Relaxed structures from a DFT study of these cases:
- an N vacancy with added S near the interface of SiO2 on Si3N4
- an N vacancy near the interface of SiO2 on Si3N4

They can include metastable forms and reference structures, such as a clean host or a free molecule. Learned potentials proposed many of the starting structures, and made any amorphous part.

A periodic cell (H11N80O75SSi97, charge -1), relaxed in r2SCAN:
264
Lattice="11.3 0 0 0 11.3 0 0.0291 0.0511 25.4063" pbc="T T T"
O 6.3 10.123 0.138
Si 6.88 8.608 0.249
N 1.797 6.447 0.339
Si 3.22 9.706 0.31
O 10.521 10.574 0.303
O 8.97 5.916 0.379
N 10.722 7.843 0.417
Si 9.632 2.231 0.668
O 4.998 5.902 0.794
N 4.189 8.343 0.818
O 11.095 2.913 0.894
N 1.677 9.244 0.867
Si 1.167 1.989 1.038
Si 6.127 4.776 1.087
N 3.778 11.125 1.087
N 8.315 3.084 1.286
Si 3.481 3.812 1.329
Si 5.51 10.895 1.284
Si 10.007 6.606 1.413
N 6.269 1.024 1.61
O 2.562 2.519 1.668
N 5.09 3.493 1.727
N 9.261 0.843 1.799
N 6.633 7.948 1.828
Si 10.625 11.109 1.871
N 11.199 5.484 1.988
Si 1.523 6.11 1.962
Si 7.78 1.58 2.066
N 0.683 0.859 2.197
N 2.717 4.946 2.336
N 7.112 5.261 2.429
Si 5.034 8.395 2.378
Si 1.306 9.168 2.571
Si 5.521 2.135 2.729
Si 8.044 3.875 2.803
N 10.982 9.748 2.834
N 5.209 10.035 2.8
N 9.15 7.096 2.896
Si 3.757 10.999 2.891
Si 7.393 6.904 2.955
H 10.265 9.041 2.959
N 1.473 7.518 3.073
N 7.082 2.527 3.403
H 3.612 6.865 3.449
Si 10.981 4.596 3.45
N 2.382 10.159 3.505
N 4.311 1.243 3.634
N 0.879 3.404 3.725
N 9.496 3.824 3.735
N 4.398 7.455 3.675
Si 0.71 1.673 3.817
Si 2.384 4.221 3.851
H 9.737 1.884 4.084
N 10.458 1.26 4.411
Si 9.655 6.697 4.534
N 11.158 5.972 4.63
N 6.811 7.348 4.573
N 2.405 5.636 4.745
Si 1.34 6.893 4.733
N 1.957 1.119 4.886
N 3.442 3.502 4.978
Si 3.522 1.842 5.116
N 8.438 5.529 5.103
Si 1.88 10.693 5.096
H 7.418 2.446 5.196
Si 5.224 7.176 5.157
Si 9.036 4.001 5.466
N 0.306 10.393 5.642
Si 10.267 0.303 5.759
N 9.254 7.756 5.828
Si 7.776 6.816 5.914
N 8.065 2.694 5.953
Si 3.298 4.949 5.98
N 4.849 5.647 6.028
N 1.845 7.661 6.22
N 3.051 10.117 6.235
N 8.905 10.668 6.234
H 10.875 4.964 6.382
H 5.503 10.662 6.429
N 5.047 8.258 6.53
N 4.144 1.532 6.695
N 10.183 4.279 6.662
Si 3.34 8.498 6.801
Si 9.274 9.072 6.861
Si 4.236 11.131 6.982
N 10.719 0.852 7.287
N 2.298 5.106 7.409
Si 5.775 5.253 7.448
N 6.992 6.531 7.384
Si 0.326 10.624 7.354
Si 7.442 2.478 7.538
N 6.041 3.536 7.626
N 7.679 9.146 7.697
Si 7.967 10.881 7.715
Si 1.833 6.741 7.757
Si 6.319 8.119 7.819
N 6.792 0.848 7.861
N 10.727 9.263 7.909
N 1.603 0.178 8.111
Si 4.639 2.56 8.144
N 0.588 3.139 8.309
Si 10.254 3.775 8.263
N 3.162 7.662 8.328
Si 0.517 1.471 8.422
N 8.902 2.712 8.498
Si 1.992 3.998 8.712
N 4.181 10.86 8.706
N 4.896 5.529 8.88
N 0.558 6.919 8.919
N 3.263 2.997 9.013
Si 5.665 0.376 9.202
N 8.853 11.136 9.164
Si 0.188 8.573 9.264
N 5.629 8.129 9.412
Si 2.532 10.947 9.431
Si 4.298 7.015 9.465
Si 9.356 1.442 9.564
N 10.216 4.843 9.607
H 5.255 4.949 9.631
N 5.193 1.879 9.687
N 1.613 9.524 9.833
N 11.015 1.241 9.951
H 9.402 4.749 10.197
N 1.732 4.857 10.2
Si 0.247 5.73 10.213
N 6.465 10.64 10.254
N 2.249 0.967 10.615
Si 3.707 2.066 10.653
Si 8.037 11.144 10.667
N 10.817 8.66 10.843
Si 5.788 9.166 10.759
N 8.403 1.544 10.962
N 3.872 6.591 11.086
H 8.726 7.003 11.097
Si 0.579 0.838 11.351
Si 2.964 5.048 11.388
Si 1.079 9.211 11.432
N 4.313 9.419 11.63
N 3.695 3.478 11.776
N 11.144 6.26 11.84
Si 9.921 7.529 11.773
O 6.84 8.768 11.971
Si 3.737 7.891 12.282
N 0.827 10.645 12.274
N 8.571 10.737 12.268
Si 4.383 11.221 12.273
N 1.982 8.06 12.375
Si 9.026 1.153 12.483
N 10.728 1.575 12.596
O 2.234 5.45 12.805
Si 1.14 6.639 12.918
O 5.466 4.932 12.966
Si 7.197 10.006 13.011
N 5.965 11.202 13.092
Si 4.506 3.633 13.322
N 9.581 8.219 13.31
H 10.076 9.102 13.402
O 3.159 11.238 13.411
O 8.042 1.719 13.652
O 5.475 2.432 13.765
N 4.691 7.384 13.776
Si 1.667 10.739 13.763
Si 5.941 6.151 13.917
O 7.449 6.812 13.906
Si 6.515 1.244 14
Si 0.059 1.834 14.142
O 1.132 3.04 14.196
O 0.748 6.904 14.485
Si 8.379 8.029 14.508
O 0.844 0.505 14.647
O 3.533 3.81 14.661
O 1.589 9.412 14.676
N 7.418 9.47 14.654
O 10.206 2.113 15.228
O 6.09 5.302 15.313
Si 2.185 3.298 15.412
Si 1.483 7.999 15.44
Si 4.41 7.986 15.389
O 6.584 0.672 15.536
S 4.36 10.035 15.669
O 2.952 7.431 15.824
Si 6.438 10.361 15.81
O 9.087 7.879 15.962
O 2.411 1.882 16.228
O 5.575 7.471 16.436
O 1.437 4.346 16.459
Si 6.301 6.04 16.726
Si 10.202 1.998 16.827
O 10.485 5.875 16.816
O 0.777 8.281 16.865
Si 9.279 6.873 17.212
O 8.75 1.481 17.268
O 7.814 6.162 17.301
Si 1.705 0.931 17.381
O 0.102 1.068 17.355
Si 0.126 4.69 17.385
O 6.654 10.142 17.424
O 10.426 3.436 17.498
O 1.932 10.608 17.51
O 5.502 5.156 17.775
Si 1.193 9.276 18.088
O 4.786 2.797 18.357
O 7.379 3.34 18.619
O 4.477 0.163 18.716
O 2.352 1.587 18.72
Si 8.036 1.855 18.659
Si 5.872 3.938 18.747
O 9.637 7.559 18.657
O 11.079 9.74 18.738
Si 5.983 10.853 18.73
O 0.522 5.078 18.895
O 6.84 0.872 19.017
Si 3.919 1.646 19.1
O 2.067 8.4 19.178
Si 9.984 8.875 19.556
O 9.144 1.561 19.796
O 8.586 9.623 19.844
O 6.069 9.896 20.044
O 5.767 4.629 20.2
O 3.838 6.562 20.174
Si 2.5 7.463 20.449
Si 0.732 4.954 20.487
O 3.982 2.129 20.647
O 1.845 3.794 20.688
O 1.32 6.422 20.905
Si 7.415 9.865 20.949
O 10.648 8.748 21.048
Si 4.837 5.625 21.069
Si 9.021 1.007 21.313
O 10.665 4.537 21.316
Si 3.149 3.24 21.473
O 10.3 0.077 21.647
O 7.734 11.334 21.605
O 2.888 8.433 21.704
O 3.977 4.558 21.946
O 5.775 6.566 21.969
O 8.966 2.413 22.121
O 7.315 8.705 22.072
Si 10.875 9.952 22.144
O 1.152 10.252 22.385
Si 10.069 3.551 22.499
O 2.683 2.443 22.777
Si 6.814 7.383 22.889
O 11.31 2.656 22.998
Si 2.211 9.174 22.961
O 8.08 6.435 23.266
O 10.145 9.433 23.487
Si 1.44 2.912 23.665
O 9.385 4.333 23.747
O 1.47 4.595 23.728
O 1.288 8.113 23.78
O 3.685 6.528 24.003
O 3.245 9.788 24.06
N 6.121 7.759 24.406
Si 8.33 5.343 24.451
Si 2.547 5.484 24.574
H 9.517 1.801 24.703
O 1.547 1.851 24.888
O 6.917 4.733 25.018
Si 4.707 7.147 25.141
Si 9.97 9.251 25.079
O 3.36 4.216 25.182
O 8.448 8.881 25.344
Si 1.078 7.966 25.374

A periodic cell (H11N80O75SSi97, net moment 1 μB), relaxed in r2SCAN:
264
Lattice="11.3 0 0 0 11.3 0 0.0291 0.0511 25.4063" pbc="T T T"
O 6.3 10.133 0.135
Si 6.88 8.618 0.243
N 1.795 6.455 0.331
Si 3.22 9.718 0.302
O 10.517 10.584 0.31
O 8.971 5.921 0.383
N 10.724 7.855 0.42
Si 9.633 2.242 0.67
O 4.994 5.914 0.798
N 4.188 8.354 0.813
O 11.094 2.926 0.905
N 1.677 9.257 0.861
Si 1.166 2.001 1.045
Si 6.124 4.79 1.087
N 3.777 11.137 1.084
N 8.312 3.093 1.286
Si 3.481 3.82 1.325
Si 5.511 10.906 1.28
Si 10.008 6.617 1.409
N 6.269 1.034 1.613
O 2.559 2.53 1.679
N 5.089 3.505 1.73
N 9.263 0.857 1.81
N 6.633 7.961 1.827
Si 10.623 11.12 1.873
N 11.199 5.497 1.991
Si 1.523 6.121 1.952
Si 7.779 1.589 2.067
N 0.68 0.873 2.208
N 2.717 4.957 2.331
N 7.11 5.274 2.432
Si 5.033 8.408 2.369
Si 1.304 9.182 2.561
Si 5.522 2.148 2.726
Si 8.041 3.886 2.797
N 10.981 9.762 2.843
N 5.207 10.047 2.799
Si 7.395 6.918 2.948
N 9.151 7.109 2.897
H 10.268 9.047 2.94
Si 3.756 11.01 2.883
N 1.471 7.533 3.062
N 7.082 2.538 3.407
Si 10.977 4.61 3.449
H 3.62 6.87 3.443
N 2.38 10.172 3.504
N 4.308 1.256 3.634
N 0.876 3.421 3.733
N 9.492 3.837 3.734
N 4.397 7.47 3.672
Si 0.705 1.691 3.818
Si 2.381 4.237 3.844
H 9.726 1.881 4.075
N 10.456 1.282 4.429
Si 9.657 6.716 4.532
N 11.158 5.99 4.636
N 6.815 7.364 4.574
N 2.409 5.662 4.728
Si 1.338 6.914 4.713
N 1.953 1.136 4.893
N 3.429 3.518 4.988
Si 3.517 1.856 5.101
N 8.442 5.545 5.108
Si 5.229 7.192 5.144
Si 1.88 10.71 5.087
H 7.408 2.452 5.2
Si 9.027 4.01 5.454
N 0.31 10.415 5.657
Si 10.264 0.319 5.766
N 9.255 7.775 5.837
Si 7.779 6.83 5.912
N 8.054 2.704 5.96
Si 3.293 4.979 5.961
N 4.851 5.659 6.024
N 1.841 7.698 6.201
N 3.056 10.14 6.234
N 8.899 10.691 6.255
H 10.858 4.977 6.369
H 5.532 10.672 6.42
N 5.049 8.269 6.529
N 4.158 1.535 6.686
N 10.172 4.286 6.653
Si 3.341 8.518 6.785
Si 9.276 9.09 6.869
Si 4.26 11.132 6.968
N 10.718 0.866 7.301
N 2.263 5.166 7.372
Si 5.773 5.268 7.439
N 6.993 6.54 7.386
Si 0.341 10.649 7.363
Si 7.45 2.489 7.548
N 6.044 3.543 7.646
Si 1.81 6.794 7.734
N 7.68 9.159 7.719
Si 7.962 10.894 7.736
Si 6.321 8.126 7.811
N 6.782 0.869 7.914
N 10.735 9.296 7.925
N 1.614 0.218 8.136
Si 4.65 2.556 8.09
N 0.57 3.165 8.298
Si 10.234 3.797 8.252
N 3.151 7.691 8.32
Si 0.512 1.5 8.411
N 8.905 2.717 8.51
Si 1.944 4.072 8.646
N 4.194 10.848 8.697
N 3.243 3.084 8.896
N 4.878 5.537 8.862
N 0.553 6.958 8.922
Si 5.642 0.382 9.233
N 8.861 11.149 9.181
Si 0.195 8.61 9.277
Si 4.282 7.023 9.444
N 5.627 8.122 9.409
Si 2.566 10.967 9.429
Si 9.377 1.453 9.58
N 10.198 4.871 9.591
H 5.257 4.98 9.621
N 5.086 1.872 9.709
N 1.641 9.556 9.852
N 11.054 1.266 9.968
H 9.366 4.814 10.16
N 1.705 4.872 10.169
Si 0.224 5.759 10.198
N 6.455 10.646 10.282
Si 3.554 2.296 10.439
N 2.356 1.004 10.666
Si 8.039 11.159 10.677
Si 5.841 9.127 10.757
N 10.839 8.693 10.863
N 8.413 1.557 10.973
N 3.86 6.566 11.066
H 8.735 7.05 11.062
Si 0.596 0.862 11.38
Si 2.924 5.074 11.362
Si 1.107 9.221 11.444
N 3.652 3.507 11.716
N 4.366 9.296 11.679
N 11.131 6.276 11.828
Si 9.921 7.556 11.768
O 6.905 8.742 11.954
Si 3.739 7.791 12.31
N 0.876 10.667 12.277
N 8.588 10.746 12.273
N 1.991 8.05 12.387
Si 4.407 10.907 12.409
Si 9.024 1.162 12.497
N 10.73 1.571 12.613
O 2.211 5.45 12.79
Si 1.115 6.639 12.921
O 5.48 4.874 12.951
Si 7.259 9.96 13.018
N 5.979 11.126 13.093
Si 4.479 3.605 13.277
N 9.566 8.212 13.315
H 10.1 9.065 13.462
O 3.181 11.162 13.459
O 8 1.707 13.646
O 5.394 2.336 13.647
N 4.691 7.301 13.781
Si 1.655 10.714 13.796
Si 5.96 6.082 13.923
O 7.451 6.781 13.905
Si 6.48 1.21 13.985
Si 0.056 1.828 14.163
O 1.122 3.037 14.211
O 0.72 6.892 14.483
Si 8.379 7.99 14.527
O 3.526 3.781 14.62
O 0.858 0.504 14.657
O 1.558 9.384 14.687
N 7.428 9.443 14.665
O 10.185 2.078 15.229
O 6.124 5.228 15.308
Si 2.189 3.284 15.42
Si 4.41 7.913 15.394
O 6.536 0.645 15.517
Si 1.469 7.967 15.456
S 4.361 9.96 15.685
O 2.939 7.38 15.803
Si 6.434 10.33 15.821
O 9.095 7.847 15.97
O 2.42 1.868 16.229
O 5.59 7.404 16.414
O 1.459 4.339 16.463
Si 6.324 5.978 16.723
Si 10.197 1.981 16.835
O 10.51 5.866 16.822
O 0.785 8.258 16.882
Si 9.293 6.845 17.228
O 0.105 1.057 17.348
O 8.743 1.469 17.271
O 7.834 6.117 17.295
Si 1.708 0.918 17.39
Si 0.143 4.675 17.395
O 6.651 10.132 17.429
O 10.434 3.427 17.479
O 1.932 10.594 17.504
O 5.504 5.12 17.769
Si 1.198 9.264 18.101
O 4.785 2.775 18.367
O 7.379 3.325 18.625
O 4.473 0.145 18.719
O 2.351 1.574 18.725
Si 8.035 1.842 18.669
O 9.637 7.543 18.665
O 11.078 9.726 18.737
Si 5.98 10.841 18.744
Si 5.87 3.914 18.761
O 0.532 5.053 18.903
O 6.838 0.86 19.02
Si 3.918 1.628 19.115
O 2.077 8.394 19.183
Si 9.984 8.864 19.563
O 9.149 1.551 19.796
O 8.586 9.614 19.84
O 6.072 9.883 20.052
O 5.769 4.621 20.203
O 3.843 6.551 20.178
Si 0.738 4.944 20.5
Si 2.508 7.454 20.457
O 3.982 2.112 20.658
O 1.852 3.785 20.701
O 1.324 6.417 20.906
Si 7.421 9.858 20.954
Si 4.841 5.616 21.077
O 10.649 8.744 21.053
Si 9.026 1.003 21.318
O 10.669 4.533 21.322
Si 3.156 3.229 21.486
O 10.306 0.076 21.644
O 7.739 11.328 21.604
O 2.898 8.427 21.706
O 3.986 4.547 21.955
O 5.781 6.56 21.971
O 8.967 2.411 22.121
O 7.325 8.7 22.076
Si 10.882 9.953 22.143
O 1.16 10.253 22.373
Si 10.069 3.547 22.505
O 2.687 2.436 22.79
Si 6.819 7.38 22.891
O 11.309 2.652 23.005
Si 2.217 9.178 22.955
O 8.085 6.435 23.27
O 10.154 9.443 23.49
Si 1.44 2.911 23.669
O 1.47 4.595 23.726
O 9.384 4.328 23.755
O 1.29 8.122 23.775
O 3.686 6.533 24
O 3.249 9.797 24.055
N 6.122 7.764 24.405
Si 8.332 5.343 24.454
Si 2.547 5.488 24.567
H 9.523 1.802 24.71
O 1.544 1.855 24.898
O 6.915 4.742 25.022
Si 4.706 7.155 25.137
Si 9.971 9.262 25.079
O 3.361 4.222 25.18
O 8.449 8.889 25.345
Si 1.079 7.975 25.368

A periodic cell (H11N80O75SSi97, net moment 1 μB), relaxed in r2SCAN:
264
Lattice="11.3 0 0 0 11.3 0 0.0291 0.0511 25.4063" pbc="T T T"
O 6.314 10.127 0.128
Si 6.894 8.612 0.237
N 1.808 6.449 0.324
Si 3.235 9.712 0.296
O 10.529 10.58 0.303
O 8.984 5.916 0.377
N 10.737 7.85 0.411
Si 9.647 2.236 0.663
O 5.005 5.908 0.791
N 4.201 8.348 0.807
O 11.107 2.921 0.896
N 1.69 9.252 0.852
Si 1.178 1.995 1.039
Si 6.136 4.784 1.081
N 3.79 11.132 1.076
N 8.325 3.087 1.277
Si 3.493 3.815 1.319
Si 5.524 10.9 1.273
Si 10.021 6.613 1.403
N 6.281 1.029 1.605
O 2.572 2.524 1.673
N 5.101 3.499 1.723
N 9.275 0.851 1.803
N 6.646 7.955 1.82
Si 1.536 6.116 1.945
Si 10.635 11.115 1.867
N 11.212 5.493 1.983
Si 7.792 1.584 2.059
N 0.691 0.869 2.202
N 2.729 4.952 2.323
N 7.123 5.269 2.424
Si 5.046 8.403 2.364
Si 1.317 9.178 2.553
Si 5.534 2.142 2.719
Si 8.053 3.881 2.788
N 10.994 9.756 2.835
N 5.22 10.042 2.792
Si 7.408 6.913 2.943
N 9.163 7.106 2.89
H 10.28 9.041 2.934
Si 3.77 11.005 2.876
N 1.485 7.529 3.053
N 7.094 2.534 3.398
Si 10.989 4.608 3.442
H 3.631 6.867 3.436
N 2.393 10.168 3.496
N 4.321 1.252 3.628
N 0.887 3.418 3.726
N 9.503 3.835 3.725
N 4.409 7.465 3.665
Si 0.717 1.687 3.813
Si 2.393 4.233 3.837
H 9.735 1.873 4.069
N 10.468 1.278 4.423
Si 9.669 6.714 4.526
N 11.171 5.988 4.628
N 6.826 7.36 4.567
N 2.423 5.659 4.72
Si 1.351 6.911 4.706
N 1.965 1.132 4.886
N 3.44 3.514 4.983
Si 3.53 1.852 5.097
N 8.454 5.543 5.101
Si 5.24 7.188 5.139
Si 1.893 10.706 5.079
H 7.412 2.453 5.193
Si 9.036 4.006 5.443
N 0.323 10.411 5.65
Si 10.278 0.314 5.761
N 9.265 7.773 5.83
Si 7.79 6.827 5.907
N 8.059 2.706 5.951
Si 3.305 4.977 5.955
N 4.863 5.653 6.019
N 1.852 7.696 6.193
N 3.068 10.136 6.226
N 8.91 10.69 6.247
H 10.877 4.963 6.351
H 5.543 10.67 6.413
N 5.059 8.264 6.523
N 10.189 4.274 6.635
N 4.169 1.531 6.681
Si 3.353 8.515 6.781
Si 9.286 9.088 6.862
Si 4.27 11.127 6.963
N 10.735 0.86 7.294
N 2.271 5.166 7.362
Si 5.782 5.265 7.437
N 7.004 6.537 7.38
Si 0.358 10.644 7.357
Si 7.46 2.487 7.54
N 6.053 3.538 7.649
Si 1.82 6.794 7.727
N 7.689 9.157 7.709
Si 7.971 10.892 7.726
Si 6.33 8.122 7.809
N 6.791 0.87 7.908
N 10.747 9.292 7.914
N 1.631 0.211 8.134
Si 4.659 2.551 8.088
Si 10.246 3.79 8.234
N 0.581 3.16 8.283
N 3.16 7.689 8.316
Si 0.53 1.495 8.401
N 8.919 2.709 8.496
Si 1.95 4.074 8.634
N 4.207 10.842 8.689
N 3.251 3.088 8.882
N 4.887 5.537 8.857
N 0.56 6.955 8.913
Si 5.651 0.381 9.223
N 8.877 11.145 9.168
Si 0.203 8.608 9.268
Si 4.29 7.021 9.447
N 5.636 8.122 9.404
Si 2.582 10.959 9.433
Si 9.395 1.448 9.566
N 10.201 4.867 9.569
H 5.259 4.975 9.616
N 5.081 1.861 9.714
N 1.644 9.554 9.846
N 11.073 1.267 9.96
H 9.367 4.806 10.136
N 1.703 4.863 10.16
Si 0.224 5.752 10.183
N 6.464 10.655 10.271
Si 3.545 2.302 10.423
N 2.389 0.991 10.67
Si 5.822 9.153 10.745
Si 8.043 11.158 10.657
N 10.84 8.689 10.85
N 8.423 1.554 10.954
H 8.729 7.054 11.038
N 3.859 6.547 11.064
Si 0.612 0.859 11.371
Si 2.919 5.069 11.357
Si 1.109 9.215 11.437
N 4.336 9.281 11.616
N 3.648 3.502 11.707
Si 9.92 7.55 11.743
N 11.118 6.262 11.814
O 6.891 8.733 11.941
Si 3.74 7.782 12.312
N 0.862 10.664 12.27
N 8.582 10.743 12.256
N 1.978 8.027 12.364
Si 9.017 1.158 12.481
N 10.72 1.574 12.603
O 2.197 5.437 12.784
Si 1.103 6.629 12.904
O 5.531 4.807 12.952
Si 7.278 9.935 13.003
Si 4.392 10.239 13.128
N 5.932 11.041 13.103
Si 4.48 3.572 13.261
N 9.573 8.212 13.292
H 10.093 9.074 13.425
O 3.147 11.269 13.421
O 7.955 1.667 13.614
O 5.354 2.276 13.634
N 4.732 7.227 13.771
Si 1.637 10.745 13.786
Si 6.006 6.022 13.915
O 7.487 6.748 13.895
Si 6.44 1.156 13.961
Si 0.036 1.84 14.153
O 1.122 3.03 14.202
O 0.717 6.903 14.469
Si 8.407 7.964 14.514
O 3.533 3.776 14.607
O 0.814 0.504 14.659
O 1.588 9.405 14.673
N 7.456 9.419 14.66
O 10.169 2.105 15.221
O 6.177 5.197 15.316
Si 2.198 3.272 15.404
Si 4.432 7.864 15.355
Si 1.476 7.981 15.428
O 6.543 0.623 15.511
S 4.41 9.946 15.709
O 2.948 7.39 15.77
Si 6.503 10.316 15.834
O 9.124 7.828 15.957
O 2.436 1.85 16.204
O 5.593 7.382 16.409
O 1.47 4.317 16.459
Si 6.347 5.966 16.724
Si 10.203 1.981 16.827
O 10.526 5.851 16.818
O 0.801 8.262 16.861
Si 9.316 6.838 17.225
O 0.118 1.054 17.325
O 8.755 1.457 17.269
O 7.85 6.125 17.305
Si 1.72 0.912 17.37
Si 0.158 4.662 17.393
O 6.688 10.115 17.441
O 10.444 3.417 17.491
O 1.95 10.588 17.488
O 5.521 5.112 17.77
Si 1.213 9.259 18.088
O 4.806 2.764 18.359
O 7.398 3.32 18.623
O 4.493 0.135 18.709
O 2.368 1.567 18.704
Si 8.054 1.837 18.668
O 9.666 7.54 18.658
O 11.097 9.725 18.727
Si 6.002 10.835 18.75
Si 5.887 3.905 18.759
O 0.55 5.048 18.898
O 6.856 0.855 19.02
Si 3.932 1.62 19.104
O 2.092 8.384 19.168
Si 10.006 8.861 19.558
O 9.168 1.544 19.793
O 8.604 9.604 19.837
O 6.09 9.877 20.055
O 5.783 4.61 20.202
O 3.858 6.543 20.171
Si 2.523 7.448 20.447
Si 0.753 4.938 20.495
O 3.991 2.102 20.647
O 1.865 3.777 20.694
O 1.339 6.411 20.899
O 10.674 8.742 21.046
Si 7.443 9.849 20.955
Si 4.855 5.609 21.072
Si 9.045 0.998 21.316
O 10.683 4.529 21.318
Si 3.168 3.22 21.479
O 10.327 0.073 21.639
O 7.76 11.32 21.602
O 2.911 8.425 21.693
O 3.999 4.538 21.948
O 5.794 6.554 21.964
O 8.982 2.406 22.116
O 7.343 8.691 22.074
Si 10.902 9.95 22.14
O 1.18 10.251 22.37
Si 10.085 3.543 22.501
O 2.701 2.427 22.783
Si 6.833 7.371 22.887
Si 2.235 9.172 22.948
O 0.025 2.646 22.997
O 8.098 6.425 23.263
O 10.17 9.439 23.483
Si 1.455 2.904 23.664
O 1.485 4.589 23.717
O 9.4 4.322 23.751
O 1.305 8.116 23.767
O 3.7 6.527 23.993
O 3.267 9.788 24.048
N 6.135 7.757 24.399
Si 8.346 5.336 24.45
Si 2.561 5.482 24.56
H 9.536 1.795 24.703
O 1.558 1.849 24.892
O 6.928 4.736 25.016
Si 4.719 7.149 25.131
Si 9.984 9.257 25.073
O 3.373 4.215 25.174
O 8.462 8.883 25.334
Si 1.092 7.97 25.36
